Relaxed crystal structures

BiBO3 (R-3c), relaxed in r2SCAN+rVV10:
{"group": "R-3c", "cell": {"a": 5.111, "c": 17.122}, "sites": [["Bi", "6b", 0, 0, 0], ["B", "6a", 0, 0, 0.25], ["O", "18e", 0.2698, 0, 0.25]]}

Bi2OF4 (P-1), relaxed in r2SCAN+rVV10:
{"group": "P-1", "cell": {"a": 6.787, "b": 7.047, "c": 4.486, "alpha": 106.62, "beta": 92.56, "gamma": 99.29}, "sites": [["Bi", "2i", 0.3915, 0.2431, 0.2295], ["Bi", "2i", 0.0844, 0.767, 0.4236], ["O", "2i", 0.1641, 0.0735, 0.4186], ["F", "2i", 0.5589, 0.24, 0.6654], ["F", "2i", 0.0607, 0.3135, 1.0777], ["F", "2i", 0.6884, 0.0879, 0.1253], ["F", "2i", 0.7081, 0.5172, 0.3772]]}

Bi2OF4 (R-3m), relaxed in r2SCAN+rVV10:
{"group": "R-3m", "cell": {"a": 4.136, "c": 22.89}, "sites": [["Bi", "6c", 0, 0, 0.0882], ["O", "3a", 0, 0, 0], ["F", "6c", 0, 0, 0.4102], ["F", "6c", 0, 0, 0.2146]]}

Bi2Hg3O6 (R-3c), relaxed in r2SCAN+rVV10:
{"group": "R-3c", "cell": {"a": 6.586, "c": 36.094}, "sites": [["Bi", "12c", 0, 0, 0.3407], ["Hg", "18e", 0.2897, 0, 0.25], ["O", "36f", 0.5295, 0.5606, 0.0417]]}

Bi2OI4 (P-1), relaxed in r2SCAN+rVV10:
{"group": "P-1", "cell": {"a": 9.106, "b": 10.438, "c": 6.106, "alpha": 90.32, "beta": 70.61, "gamma": 72.89}, "sites": [["Bi", "2i", 0.2117, -0.0079, 0.8937], ["Bi", "2i", 0.8644, 0.3507, 0.0863], ["O", "2i", 0.952, 0.1293, 0.0305], ["I", "2i", 0.2343, 0.313, 0.8843], ["I", "2i", 0.536, 0.3058, 0.2345], ["I", "2i", 0.2936, 0.0029, 0.351], ["I", "2i", 0.8681, 0.3559, 0.5693]]}

Bi2OF4 (P21/m), relaxed in r2SCAN+rVV10:
{"group": "P2_1/m", "cell": {"a": 7.336, "b": 7.261, "c": 3.892, "beta": 102.16}, "sites": [["Bi", "2e", 0.2722, 0.25, 0.0094], ["Bi", "2e", 0.7519, 0.25, 0.5832], ["O", "2e", 0.4647, 0.25, 0.4907], ["F", "4f", 0.1206, 0.0708, 0.3197], ["F", "4f", 0.681, 0.0777, 0.0709]]}

Bi2OF4 (P-1), relaxed in r2SCAN+rVV10:
{"group": "P-1", "cell": {"a": 7.192, "b": 7.345, "c": 3.828, "alpha": 91.03, "beta": 104.05, "gamma": 101.55}, "sites": [["Bi", "2i", 0.2556, 0.1815, -0.049], ["Bi", "2i", 0.7517, 0.3188, 0.6235], ["O", "2i", 0.4427, 0.2531, 0.4857], ["F", "2i", 0.1201, -0.0411, 0.3083], ["F", "2i", 0.0575, 0.3297, 0.2417], ["F", "2i", 0.6623, 0.1293, 0.0761], ["F", "2i", 0.6958, 0.4898, 0.0995]]}

SrBi2O6 (P-31m), relaxed in r2SCANh:
{"group": "P-31m", "cell": {"a": 5.544, "c": 5.359}, "sites": [["Sr", "1a", 0, 0, 0], ["Bi", "2d", "1/3", "2/3", 0.5], ["O", "6k", 0.3709, 0, 0.2847]]}

CsBiO3 (P63/mmc), relaxed in r2SCAN+rVV10:
{"group": "P6_3/mmc", "cell": {"a": 6.509, "c": 5.736}, "sites": [["Cs", "2d", "1/3", "2/3", 0.75], ["Bi", "2a", 0, 0, 0], ["O", "6h", 0.1406, 0.2812, 0.25]]}
